Relaxed structures from a DFT study of these cases:
- tricarbonyl(trimethylenemethane)ruthenium adsorbed on a full inhibitor layer of bis(dimethylamino)dimethylsilane (bound by SiMe2(NMe2)2 → SiC6H17N2* + ½ H2; 2.0 per nm²) on bare Mo(110)
- the reaction Ru(tmm)(CO)3 → C7H5O3Ru* + H* (by C-H scission; Ru(tmm)(CO)3 = tricarbonyl(trimethylenemethane)ruthenium) at a full inhibitor layer of bis(dimethylamino)dimethylsilane (bound by SiMe2(NMe2)2 → SiC6H17N2* + ½ H2; 2.0 per nm²) on bare Mo(110)
- the reaction Ru(tmm)(CO)3 → Ru(tmm)(CO)2* + CO* (Ru(tmm)(CO)3 = tricarbonyl(trimethylenemethane)ruthenium) at a full inhibitor layer of bis(dimethylamino)dimethylsilane (bound by SiMe2(NMe2)2 → SiC6H17N2* + ½ H2; 2.0 per nm²) on bare Mo(110)
- the reaction Ru(tmm)(CO)3 → Ru(tmm)(CO)3* (between the inhibitors; Ru(tmm)(CO)3 = tricarbonyl(trimethylenemethane)ruthenium) at a full inhibitor layer of bis(dimethylamino)dimethylsilane (bound by SiMe2(NMe2)2 → SiC6H17N2* + ½ H2; 2.0 per nm²) on bare Mo(110)
- the reaction [C6H17N2Si]* + Ru(tmm)(CO)3 → [C6H17N2Si]Ru(tmm)(CO)2* + CO (Ru(tmm)(CO)3 = tricarbonyl(trimethylenemethane)ruthenium) at a full inhibitor layer of bis(dimethylamino)dimethylsilane (bound by SiMe2(NMe2)2 → SiC6H17N2* + ½ H2; 2.0 per nm²) on bare Mo(110)
- tricarbonyl(trimethylenemethane)ruthenium adsorbed on a full inhibitor layer of bis(dimethylamino)dimethylsilane (bound by SiMe2(NMe2)2 → SiC6H17N2* + ½ H2; 2.0 per nm²), less one molecule per cell, on bare Mo(110)
- the reaction Ru(tmm)(CO)3 → Ru(tmm)(CO)2* + CO* (Ru(tmm)(CO)3 = tricarbonyl(trimethylenemethane)ruthenium) at a full inhibitor layer of bis(dimethylamino)dimethylsilane (bound by SiMe2(NMe2)2 → SiC6H17N2* + ½ H2; 2.0 per nm²), less one molecule per cell, on bare Mo(110)

They can include metastable forms and reference structures, such as a clean host or a free molecule. Learned potentials proposed many of the starting structures, and made any amorphous part.

A slab (C25H57Mo88N6O3RuSi3), relaxed in r2SCAN+rVV10 with the first 44 atoms held:
183
Lattice="12.9631 0 0 -6.1003 11.8623 0 0 0 30" pbc="T T F"
Mo 6.482 0 6
Mo 9.15 0.539 6
Mo 11.819 1.078 6
Mo 1.525 1.618 6
Mo 4.194 2.157 6
Mo 6.863 2.696 6
Mo 9.532 3.235 6
Mo -0.762 3.774 6
Mo 1.906 4.314 6
Mo 4.575 4.853 6
Mo 7.244 5.392 6
Mo -3.05 5.931 6
Mo -0.381 6.47 6
Mo 2.288 7.01 6
Mo 4.957 7.549 6
Mo 7.625 8.088 6
Mo -2.669 8.627 6
Mo 0 9.166 6
Mo 2.669 9.706 6
Mo 5.338 10.245 6
Mo -4.957 10.784 6
Mo -2.288 11.323 6
Mo 0 0 8.223
Mo 2.669 0.539 8.223
Mo 5.338 1.078 8.223
Mo 8.007 1.618 8.223
Mo 10.676 2.157 8.223
Mo 0.381 2.696 8.223
Mo 3.05 3.235 8.223
Mo 5.719 3.774 8.223
Mo 8.388 4.314 8.223
Mo -1.906 4.853 8.223
Mo 0.763 5.392 8.223
Mo 3.431 5.931 8.223
Mo 6.1 6.47 8.223
Mo 8.769 7.01 8.223
Mo -1.525 7.549 8.223
Mo 1.144 8.088 8.223
Mo 3.813 8.627 8.223
Mo 6.482 9.166 8.223
Mo -3.813 9.706 8.223
Mo -1.144 10.245 8.223
Mo 1.525 10.784 8.223
Mo 4.194 11.323 8.223
Mo 11.816 1.087 10.444
Mo 9.508 3.239 10.442
Mo -0.773 3.769 10.447
Mo 4.596 4.881 10.444
Mo -0.378 6.472 10.441
Mo 2.656 9.701 10.448
Mo -4.949 10.796 10.429
Mo 6.482 0 10.476
Mo 9.145 0.535 10.473
Mo 1.528 1.606 10.484
Mo 4.198 2.15 10.476
Mo 6.843 2.686 10.455
Mo 1.912 4.322 10.454
Mo 7.269 5.393 10.457
Mo -3.041 5.941 10.462
Mo 2.3 7.02 10.461
Mo 4.945 7.543 10.459
Mo 7.621 8.081 10.465
Mo -2.681 8.621 10.481
Mo 0.002 9.162 10.468
Mo 5.332 10.237 10.451
Mo -2.272 11.331 10.481
Mo 3.089 3.327 12.529
Mo 0.807 5.393 12.521
Mo 10.674 2.138 12.588
Mo 5.744 3.795 12.592
Mo 8.429 4.302 12.552
Mo -1.911 4.804 12.574
Mo 6.08 6.489 12.615
Mo -1.476 7.48 12.598
Mo 1.15 8.116 12.613
Mo 3.853 8.585 12.621
Mo 6.53 9.16 12.559
Mo -3.765 9.666 12.604
Mo -1.18 10.33 12.648
Mo 1.48 10.785 12.627
Mo 4.242 11.253 12.585
Mo 6.833 11.838 12.598
Mo 2.568 0.577 12.729
Mo 5.28 1.098 12.73
Mo 8.053 1.556 12.653
Mo 0.379 2.783 12.696
Mo 3.412 5.933 12.717
Mo 8.715 6.999 12.743
H 2.111 2.206 13.629
C 11.377 0.663 14.335
C 1.045 0.159 14.549
C 4.415 6.878 14.54
C 8.01 0.278 14.581
H 10.733 1.542 14.625
H 4.962 3.817 14.619
H 5.512 6.562 14.621
H 4.497 8.007 14.605
C -2.596 9.826 14.588
H -5.357 10.958 14.609
H 1.624 11.041 14.639
C -0.172 1.036 14.71
H 6.778 3.479 14.734
H -1.524 10.16 14.7
H -2.112 5.28 14.859
N -1.283 7.24 14.935
H 0.835 7.298 14.883
H 4.88 11.687 14.93
H 9.005 0.267 15.041
N 5.495 1.806 15.05
C 0.095 2.407 15.094
H 1.103 2.795 15.135
C 5.78 3.247 15.138
H -0.353 5.362 15.101
N 8.773 7.366 15.102
H -3.128 10.619 15.133
H 6.762 8.039 15.234
H 0.058 8.874 15.207
H 9.093 5.277 15.336
H 3.23 9.309 15.341
H 7.97 9.329 15.317
H 3.463 2.296 15.355
H -0.717 3.035 15.435
H 1.667 5.095 15.43
C -1.303 5.831 15.363
C -0.001 7.805 15.406
Si -2.659 8.227 15.489
H 9.043 2.677 15.554
H 7.46 5.824 15.64
C 7.746 8.308 15.622
H 3.852 0.6 15.651
C 4.215 1.618 15.764
C 8.511 6.078 15.783
Si 6.844 0.896 15.88
H 5.745 3.622 16.168
H -0.446 10.617 16.299
H -1.455 5.727 16.448
Si 3.953 6.597 16.378
C 2.934 9.233 16.39
C 1.835 4.885 16.494
H 0.159 7.618 16.474
H 1.953 9.711 16.469
C 8.874 2.668 16.637
Ru 0.587 0.764 16.703
H 1.562 3.846 16.689
H 7.715 8.274 16.714
H 4.338 1.847 16.826
N 3.23 5.088 16.818
N 2.839 7.854 16.824
H 8.715 6.14 16.86
C -0.05 11.422 16.919
N 7.687 1.914 16.977
H 8.771 3.712 16.964
H 3.639 9.823 16.997
H 9.771 2.262 17.126
H 1.153 5.517 17.086
C 6.636 11.04 17.255
H 6.205 5.952 17.378
H 5.903 7.696 17.428
C -2.545 8.41 17.35
C 5.439 6.717 17.513
H -0.869 11.767 17.55
H -1.593 8.878 17.613
H 0.716 10.997 17.571
C 2.203 0.732 17.738
H -3.327 9.076 17.723
O 6.135 10.1 17.712
H -2.613 7.47 17.903
C -0.383 1.7 18.004
H 3.251 3.337 17.96
C 3.61 4.367 18.025
H 4.692 4.338 18.147
C 2.353 7.8 18.195
C 7.269 2.142 18.347
H 1.352 8.248 18.267
O 3.003 0.512 18.547
H 7.047 3.206 18.52
H 5.076 6.633 18.541
H 2.284 6.77 18.546
H 6.373 1.573 18.59
O -0.981 2.33 18.762
H 3.182 4.798 18.944
H 3.004 8.354 18.889
H 8.057 1.854 19.055

A slab (C25H57Mo88N6O3RuSi3), relaxed in r2SCAN+rVV10 with the first 44 atoms held:
183
Lattice="12.9631 0 0 -6.1003 11.8623 0 0 0 30" pbc="T T F"
Mo 6.482 0 6
Mo 9.15 0.539 6
Mo 11.819 1.078 6
Mo 1.525 1.618 6
Mo 4.194 2.157 6
Mo 6.863 2.696 6
Mo 9.532 3.235 6
Mo -0.762 3.774 6
Mo 1.906 4.314 6
Mo 4.575 4.853 6
Mo 7.244 5.392 6
Mo -3.05 5.931 6
Mo -0.381 6.47 6
Mo 2.288 7.01 6
Mo 4.957 7.549 6
Mo 7.625 8.088 6
Mo -2.669 8.627 6
Mo 0 9.166 6
Mo 2.669 9.706 6
Mo 5.338 10.245 6
Mo -4.957 10.784 6
Mo -2.288 11.323 6
Mo 0 0 8.223
Mo 2.669 0.539 8.223
Mo 5.338 1.078 8.223
Mo 8.007 1.618 8.223
Mo 10.676 2.157 8.223
Mo 0.381 2.696 8.223
Mo 3.05 3.235 8.223
Mo 5.719 3.774 8.223
Mo 8.388 4.314 8.223
Mo -1.906 4.853 8.223
Mo 0.763 5.392 8.223
Mo 3.431 5.931 8.223
Mo 6.1 6.47 8.223
Mo 8.769 7.01 8.223
Mo -1.525 7.549 8.223
Mo 1.144 8.088 8.223
Mo 3.813 8.627 8.223
Mo 6.482 9.166 8.223
Mo -3.813 9.706 8.223
Mo -1.144 10.245 8.223
Mo 1.525 10.784 8.223
Mo 4.194 11.323 8.223
Mo 11.816 1.087 10.438
Mo 6.85 2.696 10.444
Mo 9.509 3.242 10.44
Mo -0.775 3.771 10.445
Mo -0.377 6.473 10.444
Mo 2.654 9.706 10.445
Mo -4.948 10.797 10.428
Mo 6.481 0.007 10.485
Mo 9.148 0.539 10.476
Mo 1.52 1.606 10.465
Mo 4.197 2.15 10.475
Mo 1.91 4.315 10.455
Mo 4.586 4.87 10.454
Mo 7.265 5.398 10.452
Mo -3.043 5.94 10.464
Mo 2.299 7.021 10.461
Mo 4.943 7.543 10.459
Mo 7.62 8.082 10.456
Mo -2.683 8.615 10.479
Mo 0.002 9.16 10.47
Mo 5.334 10.242 10.458
Mo -2.269 11.325 10.486
Mo 3.056 3.278 12.549
Mo 8.417 4.294 12.549
Mo 0.813 5.394 12.521
Mo 12.941 0.003 12.596
Mo 10.684 2.144 12.592
Mo 5.727 3.795 12.582
Mo -1.914 4.797 12.58
Mo 6.069 6.498 12.603
Mo -1.474 7.483 12.608
Mo 1.153 8.115 12.606
Mo 3.848 8.587 12.616
Mo 6.526 9.161 12.559
Mo -3.775 9.632 12.606
Mo 1.492 10.789 12.623
Mo 4.257 11.268 12.597
Mo 2.571 0.593 12.698
Mo 5.303 1.138 12.726
Mo 8.059 1.561 12.655
Mo 0.425 2.753 12.66
Mo 3.403 5.938 12.714
Mo 8.712 6.989 12.731
Mo -1.173 10.273 12.661
H 4.207 0.023 13.688
C 11.435 0.666 14.353
C 1.145 0.159 14.519
C 4.393 6.927 14.519
C 8.002 0.288 14.583
H 10.829 1.584 14.62
H 5.487 6.605 14.608
H 4.481 8.063 14.558
C -2.621 9.704 14.595
H 1.634 11.046 14.643
C -0.093 1.021 14.69
H 5.172 3.972 14.665
H -1.519 9.935 14.674
H -5.198 10.958 14.675
H 1.256 2.786 14.78
H 6.949 3.502 14.774
H -2.139 5.205 14.807
N -1.307 7.162 14.948
H 0.81 7.26 14.933
H 8.999 0.293 15.038
H -0.37 5.284 15.049
H 4.922 11.739 14.998
N 5.556 1.923 15.068
C 0.271 2.385 15.07
N 8.737 7.272 15.098
H -3.072 10.54 15.147
C 5.942 3.334 15.175
H 6.733 7.956 15.233
H 3.541 2.511 15.285
H 9.046 5.182 15.338
C -1.323 5.741 15.323
H 0.018 8.798 15.347
H 7.943 9.242 15.277
H -0.498 3.09 15.36
H 1.766 5.161 15.361
C -0.038 7.718 15.475
Si -2.699 8.12 15.505
H 3.524 9.536 15.464
H 7.41 5.739 15.628
C 7.718 8.228 15.61
H 3.849 0.828 15.696
H 9.097 2.568 15.663
C 4.258 1.83 15.759
C 8.462 5.988 15.777
Si 6.826 0.901 15.883
H 5.923 3.697 16.212
H -0.771 10.806 16.152
C 1.909 4.875 16.411
H -1.476 5.593 16.403
Si 3.928 6.728 16.364
H 1.758 3.797 16.496
H 0.094 7.47 16.532
C 3.216 9.396 16.504
Ru 0.712 0.87 16.645
C 8.886 2.58 16.737
H 7.694 8.214 16.701
H 2.368 10.067 16.672
H 4.37 2.127 16.807
N 3.247 5.216 16.834
N 2.815 8.02 16.759
C -0.186 11.432 16.822
H 8.66 6.05 16.856
N 7.697 1.816 17.048
H 8.76 3.63 17.037
H 1.125 5.359 17.017
H 4.033 9.735 17.163
H 9.765 2.196 17.27
H 0.537 10.797 17.339
H 6.206 6.237 17.399
H 5.79 7.954 17.431
C -2.582 8.295 17.367
C 7.002 11.102 17.395
C 5.387 6.948 17.517
H -1.656 8.818 17.617
H -0.877 11.827 17.567
C 2.287 0.973 17.746
H -3.399 8.902 17.763
C -0.342 1.836 17.864
H -2.579 7.344 17.907
O 6.616 10.166 17.953
H 3.28 3.527 18.063
C 3.587 4.575 18.096
C 2.229 7.922 18.089
H 1.346 8.57 18.16
H 4.66 4.602 18.281
H 1.913 6.901 18.304
C 7.251 2.043 18.409
H 5.016 6.851 18.541
O 3.065 0.876 18.598
H 6.37 1.447 18.643
O -0.953 2.504 18.579
H 6.997 3.101 18.575
H 2.922 8.239 18.886
H 3.083 5.029 18.964
H 8.039 1.782 19.127

A slab (C18H51Mo88N6Si3), relaxed in r2SCAN+rVV10 with the first 44 atoms held:
166
Lattice="12.9631 0 0 -6.1003 11.8623 0 0 0 27.5" pbc="T T F"
Mo 6.482 0 6
Mo 9.15 0.539 6
Mo 11.819 1.078 6
Mo 1.525 1.618 6
Mo 4.194 2.157 6
Mo 6.863 2.696 6
Mo 9.532 3.235 6
Mo -0.762 3.774 6
Mo 1.906 4.314 6
Mo 4.575 4.853 6
Mo 7.244 5.392 6
Mo -3.05 5.931 6
Mo -0.381 6.47 6
Mo 2.288 7.01 6
Mo 4.957 7.549 6
Mo 7.625 8.088 6
Mo -2.669 8.627 6
Mo 0 9.166 6
Mo 2.669 9.706 6
Mo 5.338 10.245 6
Mo -4.957 10.784 6
Mo -2.288 11.323 6
Mo 0 0 8.223
Mo 2.669 0.539 8.223
Mo 5.338 1.078 8.223
Mo 8.007 1.618 8.223
Mo 10.676 2.157 8.223
Mo 0.381 2.696 8.223
Mo 3.05 3.235 8.223
Mo 5.719 3.774 8.223
Mo 8.388 4.314 8.223
Mo -1.906 4.853 8.223
Mo 0.763 5.392 8.223
Mo 3.431 5.931 8.223
Mo 6.1 6.47 8.223
Mo 8.769 7.01 8.223
Mo -1.525 7.549 8.223
Mo 1.144 8.088 8.223
Mo 3.813 8.627 8.223
Mo 6.482 9.166 8.223
Mo -3.813 9.706 8.223
Mo -1.144 10.245 8.223
Mo 1.525 10.784 8.223
Mo 4.194 11.323 8.223
Mo 6.846 2.699 10.449
Mo -0.772 3.767 10.445
Mo -0.38 6.461 10.444
Mo -4.97 10.793 10.43
Mo 6.483 0.004 10.475
Mo 9.147 0.541 10.472
Mo 11.817 1.077 10.46
Mo 1.533 1.61 10.452
Mo 4.203 2.159 10.459
Mo 9.519 3.239 10.454
Mo 1.914 4.314 10.453
Mo 4.585 4.869 10.459
Mo 7.266 5.399 10.456
Mo -3.048 5.946 10.462
Mo 2.293 7.018 10.465
Mo 4.947 7.548 10.465
Mo 7.625 8.09 10.472
Mo -2.682 8.621 10.472
Mo 0 9.153 10.462
Mo 2.663 9.716 10.461
Mo 5.34 10.244 10.471
Mo -2.272 11.324 10.473
Mo 0.801 5.362 12.53
Mo -0.006 0.026 12.595
Mo 2.66 0.576 12.573
Mo 8.079 1.568 12.619
Mo 10.722 2.186 12.595
Mo 0.376 2.689 12.595
Mo 3.037 3.245 12.553
Mo 5.739 3.779 12.586
Mo 8.424 4.306 12.563
Mo -1.924 4.82 12.601
Mo 6.073 6.505 12.604
Mo -1.498 7.495 12.606
Mo 1.145 8.097 12.598
Mo 3.843 8.584 12.618
Mo 6.511 9.236 12.583
Mo -3.761 9.712 12.623
Mo -1.158 10.307 12.645
Mo 1.487 10.748 12.615
Mo 4.209 11.338 12.63
Mo 5.339 1.084 12.712
Mo 3.408 5.914 12.679
Mo 8.692 7.036 12.733
C 8.316 0.155 14.459
C 4.386 6.846 14.496
H 5.497 6.594 14.594
H 4.379 7.977 14.587
C -2.641 9.92 14.612
H 1.777 10.976 14.617
H 4.773 3.567 14.655
H 6.616 3.585 14.698
H -1.551 10.206 14.718
H -2.307 5.385 14.844
H 9.343 0.04 14.872
N -1.388 7.296 14.951
H 0.731 7.34 14.958
N 5.698 1.711 15.112
H -0.543 5.371 15.055
N 8.657 7.496 15.127
H 7.804 9.46 15.056
C 5.691 3.18 15.153
H 1.587 5.332 15.157
H 6.639 8.139 15.195
H -3.15 10.729 15.152
H 3.604 1.658 15.344
C -1.462 5.881 15.348
H -0.027 8.897 15.332
H 9.935 2.168 15.362
C -0.111 7.822 15.484
Si -2.751 8.311 15.49
C 7.62 8.487 15.524
H 8.979 5.432 15.563
H 7.32 5.968 15.642
Si 7.272 1.019 15.738
C 4.495 1.264 15.847
H 1.588 3.692 15.794
H 3.922 9.325 15.769
H 4.433 0.18 15.856
C 8.346 6.256 15.875
C 1.728 4.745 16.072
H 5.647 3.583 16.171
Si 3.872 6.469 16.286
C 9.604 2.442 16.366
H -1.593 5.757 16.434
N 8.169 2.283 16.502
H 9.882 3.493 16.515
H -0.001 7.584 16.548
N 3.05 4.982 16.601
H 7.592 8.615 16.615
C 3.35 9.164 16.685
H 2.509 9.859 16.653
H 0.179 10.764 16.675
H 0.936 5.014 16.793
N 2.863 7.799 16.796
H 4.503 1.628 16.882
H 8.432 6.409 16.959
H 10.166 1.843 17.1
C 0.642 11.669 17.08
H 5.937 7.341 17.349
H 6.009 5.581 17.354
C -2.609 8.466 17.36
C 5.34 6.436 17.461
H 3.988 9.451 17.54
H 3.013 3.142 17.59
H -1.718 9.048 17.609
H 1.533 11.366 17.634
H 6.045 0.24 17.799
C 7.686 2.815 17.761
H 7.861 3.898 17.82
C 3.275 4.186 17.792
H -3.463 8.999 17.784
H 6.613 2.648 17.879
H -2.529 7.506 17.875
H 4.318 4.217 18.106
H 1.717 6.633 18.122
C 2.163 7.626 18.057
H 1.358 8.366 18.148
H 4.959 6.429 18.487
H 8.187 2.353 18.626
H 2.656 4.514 18.644
H 2.82 7.764 18.934

A slab (C19H40Mo88N4O3RuSi2), relaxed in r2SCAN+rVV10 with the first 44 atoms held:
157
Lattice="12.9631 0 0 -6.1003 11.8623 0 0 0 25" pbc="T T F"
Mo 6.482 0 6
Mo 9.15 0.539 6
Mo 11.819 1.078 6
Mo 1.525 1.618 6
Mo 4.194 2.157 6
Mo 6.863 2.696 6
Mo 9.532 3.235 6
Mo -0.762 3.774 6
Mo 1.906 4.314 6
Mo 4.575 4.853 6
Mo 7.244 5.392 6
Mo -3.05 5.931 6
Mo -0.381 6.47 6
Mo 2.288 7.01 6
Mo 4.957 7.549 6
Mo 7.625 8.088 6
Mo -2.669 8.627 6
Mo 0 9.166 6
Mo 2.669 9.706 6
Mo 5.338 10.245 6
Mo -4.957 10.784 6
Mo -2.288 11.323 6
Mo 0 0 8.223
Mo 2.669 0.539 8.223
Mo 5.338 1.078 8.223
Mo 8.007 1.618 8.223
Mo 10.676 2.157 8.223
Mo 0.381 2.696 8.223
Mo 3.05 3.235 8.223
Mo 5.719 3.774 8.223
Mo 8.388 4.314 8.223
Mo -1.906 4.853 8.223
Mo 0.763 5.392 8.223
Mo 3.431 5.931 8.223
Mo 6.1 6.47 8.223
Mo 8.769 7.01 8.223
Mo -1.525 7.549 8.223
Mo 1.144 8.088 8.223
Mo 3.813 8.627 8.223
Mo 6.482 9.166 8.223
Mo -3.813 9.706 8.223
Mo -1.144 10.245 8.223
Mo 1.525 10.784 8.223
Mo 4.194 11.323 8.223
Mo 6.492 0.014 10.414
Mo 1.571 1.608 10.418
Mo 4.216 2.159 10.449
Mo -0.758 3.776 10.431
Mo -3.046 5.96 10.438
Mo -0.401 6.492 10.416
Mo -4.974 10.79 10.421
Mo 9.154 0.547 10.512
Mo 11.818 1.074 10.481
Mo 6.891 2.69 10.463
Mo 9.538 3.232 10.494
Mo 1.92 4.301 10.452
Mo 4.59 4.835 10.456
Mo 7.263 5.4 10.452
Mo 2.285 6.997 10.492
Mo 4.957 7.528 10.452
Mo 7.629 8.12 10.461
Mo -2.688 8.614 10.461
Mo -0.018 9.153 10.454
Mo 2.665 9.697 10.472
Mo 5.304 10.247 10.467
Mo -2.289 11.294 10.461
Mo 2.628 0.487 12.539
Mo 6.461 9.22 12.547
Mo -1.115 10.21 12.545
Mo 1.527 10.741 12.539
Mo -0.005 0.032 12.553
Mo 5.351 1.075 12.555
Mo 10.641 2.202 12.646
Mo 0.436 2.646 12.597
Mo 5.787 3.845 12.619
Mo 8.347 4.339 12.57
Mo -1.871 4.875 12.608
Mo 0.707 5.363 12.55
Mo 6.041 6.546 12.566
Mo 3.818 8.725 12.629
Mo 8.024 1.602 12.746
Mo 3.394 5.922 12.707
Mo 8.762 7.043 12.662
Mo -1.568 7.546 12.729
Mo 1.115 7.974 12.702
Mo -3.858 9.754 12.729
Mo 3.175 3.186 12.778
Mo 4.198 11.36 12.801
C -0.314 3.89 14.094
C 1.903 6.304 14.242
C 3.774 1.45 14.33
C 2.852 10.255 14.392
H 4.828 1.021 14.477
O -1.613 3.875 14.459
H 1.71 10.17 14.461
H 5.7 3.319 14.631
C 4.642 3.725 14.627
O 1.628 7.509 14.698
H 3.084 0.71 14.779
H 3.146 9.252 14.778
Ru 1.413 4.448 14.89
H 6.391 6.569 14.931
H -1.163 10.004 14.887
C 3.658 2.743 15.001
H 7.981 4.915 15.001
N 8.484 6.942 14.984
C -3.842 9.865 14.956
H 6.84 8.285 15.129
H 4.571 4.665 15.173
H 9.723 5.221 15.199
N -1.681 7.936 15.166
H 6.559 10.522 15.16
H -3.058 10.552 15.289
N 4.931 11.817 15.34
N 8.245 1.114 15.369
C 7.105 7.267 15.408
H -4.752 10.24 15.419
H -0.149 1.062 15.475
H 9.56 2.782 15.466
C 8.733 5.573 15.47
H 0.146 8.936 15.455
C -0.915 9.153 15.538
H 11.366 2.042 15.555
Si -3.387 8.238 15.613
H 5.062 9.697 15.562
Si 3.216 11.561 15.639
H 0.417 11.753 15.581
H -1.554 5.891 15.748
H 6.248 1.626 15.787
H -0.044 6.791 15.766
C 5.646 10.596 15.754
C 11.79 1.095 15.866
C 6.938 0.808 15.997
C 8.73 2.349 16.019
C 2.663 3.038 16.004
H 7.912 3.071 16.024
C -1.101 6.848 15.987
H 2.048 2.182 16.286
H 6.981 7.138 16.492
C 0.794 4.765 16.602
H 8.598 5.498 16.559
H -1.132 9.467 16.57
H 5.911 10.636 16.82
H 3.062 3.544 16.882
H 11.838 1.06 16.964
H 7.024 0.714 17.086
H 9.032 2.179 17.064
H -1.219 7.049 17.057
C 2.982 11.008 17.418
C -3.536 8.135 17.488
H 1.993 10.572 17.57
O 0.391 4.866 17.686
H 3.709 10.234 17.667
H 8.452 8.525 17.79
H -3.43 7.131 17.904
H -2.788 8.768 17.97
H 3.102 11.82 18.141

A slab (C19H40Mo88N4O3RuSi2), relaxed in r2SCAN+rVV10 with the first 44 atoms held:
157
Lattice="12.9631 0 0 -6.1003 11.8623 0 0 0 25" pbc="T T F"
Mo 6.482 0 6
Mo 9.15 0.539 6
Mo 11.819 1.078 6
Mo 1.525 1.618 6
Mo 4.194 2.157 6
Mo 6.863 2.696 6
Mo 9.532 3.235 6
Mo -0.762 3.774 6
Mo 1.906 4.314 6
Mo 4.575 4.853 6
Mo 7.244 5.392 6
Mo -3.05 5.931 6
Mo -0.381 6.47 6
Mo 2.288 7.01 6
Mo 4.957 7.549 6
Mo 7.625 8.088 6
Mo -2.669 8.627 6
Mo 0 9.166 6
Mo 2.669 9.706 6
Mo 5.338 10.245 6
Mo -4.957 10.784 6
Mo -2.288 11.323 6
Mo 0 0 8.223
Mo 2.669 0.539 8.223
Mo 5.338 1.078 8.223
Mo 8.007 1.618 8.223
Mo 10.676 2.157 8.223
Mo 0.381 2.696 8.223
Mo 3.05 3.235 8.223
Mo 5.719 3.774 8.223
Mo 8.388 4.314 8.223
Mo -1.906 4.853 8.223
Mo 0.763 5.392 8.223
Mo 3.431 5.931 8.223
Mo 6.1 6.47 8.223
Mo 8.769 7.01 8.223
Mo -1.525 7.549 8.223
Mo 1.144 8.088 8.223
Mo 3.813 8.627 8.223
Mo 6.482 9.166 8.223
Mo -3.813 9.706 8.223
Mo -1.144 10.245 8.223
Mo 1.525 10.784 8.223
Mo 4.194 11.323 8.223
Mo 1.569 1.613 10.422
Mo -0.756 3.776 10.436
Mo 7.255 5.391 10.439
Mo -3.05 5.951 10.43
Mo -0.399 6.495 10.413
Mo -4.967 10.787 10.44
Mo -2.278 11.311 10.449
Mo 0.379 11.851 10.41
Mo 9.155 0.539 10.505
Mo 11.817 1.07 10.499
Mo 4.212 2.161 10.45
Mo 6.884 2.678 10.451
Mo 9.549 3.239 10.471
Mo 1.922 4.309 10.451
Mo 4.585 4.836 10.46
Mo 2.294 7.003 10.497
Mo 4.967 7.533 10.456
Mo 7.616 8.106 10.459
Mo -2.681 8.617 10.461
Mo -0.01 9.158 10.468
Mo 2.668 9.705 10.48
Mo 5.307 10.249 10.475
Mo 2.636 0.502 12.549
Mo 8.354 4.311 12.55
Mo 0.709 5.381 12.541
Mo -0.008 0.043 12.566
Mo 5.345 1.06 12.58
Mo 7.981 1.623 12.581
Mo 10.641 2.199 12.647
Mo 0.439 2.661 12.61
Mo 5.775 3.835 12.61
Mo -1.862 4.864 12.604
Mo 6.038 6.528 12.585
Mo 8.74 6.958 12.618
Mo 3.857 8.736 12.611
Mo 6.502 9.215 12.633
Mo -3.867 9.751 12.616
Mo -1.136 10.232 12.578
Mo 1.563 10.761 12.611
Mo 3.373 5.942 12.732
Mo -1.622 7.547 12.705
Mo 1.093 8.006 12.705
Mo 3.173 3.198 12.791
Mo 4.164 11.385 12.88
C -0.294 3.921 14.111
C 1.863 6.367 14.251
C 3.783 1.455 14.36
C 2.996 10.055 14.38
H 4.852 1.057 14.538
O -1.578 3.941 14.484
H 1.858 10.077 14.52
C 4.636 3.727 14.641
H 3.2 8.951 14.561
H 5.684 3.306 14.67
O 1.485 7.54 14.711
C -4.673 9.477 14.689
H -1.968 10.135 14.712
H 3.102 0.699 14.803
H 6.417 5.771 14.797
Ru 1.413 4.508 14.895
N 8.333 6.614 14.937
H 6.405 7.559 14.872
H 7.206 9.374 14.906
C 3.639 2.755 15.014
H 8.234 4.506 14.975
N -2.04 8.037 15.127
H -4.424 10.453 15.129
H 4.556 4.67 15.179
H -0.403 9.367 15.206
H 9.86 5.163 15.266
C 6.892 6.658 15.259
N 10.573 0.419 15.361
H -0.59 1.53 15.359
H 8.735 1.483 15.385
H 10.187 2.504 15.369
C -1.482 9.385 15.375
C 8.808 5.321 15.462
Si -3.8 8.094 15.521
H 6.478 11.642 15.547
H 0.939 11.589 15.69
C 11.954 0.633 15.825
C 9.755 1.585 15.764
H -1.587 6.078 15.825
H -0.233 7.199 15.783
Si 3.679 10.778 15.933
C 2.637 3.069 16.003
C -1.292 7.106 16.01
H 5.578 9.241 15.95
H 1.999 2.227 16.277
H 6.7 6.593 16.338
H -1.66 9.73 16.404
H 8.608 5.233 16.539
C 0.765 4.936 16.573
C 4.924 9.642 16.724
C 1.135 11.623 16.765
H 11.998 0.761 16.917
H 9.71 1.674 16.859
H 3.031 3.573 16.885
H 7.131 0.81 17.084
H -1.444 7.343 17.069
N 2.443 11.091 17.088
H 4.394 8.8 17.178
H 0.351 11.047 17.273
C -3.965 8.119 17.39
H 5.55 10.115 17.481
O 0.34 5.151 17.632
H 7.953 8.308 17.65
H -3.379 8.929 17.832
H -3.657 7.191 17.874
C 2.71 11.164 18.512
H 3.683 10.737 18.752
H 8.794 0.339 18.878
H 1.951 10.606 19.074
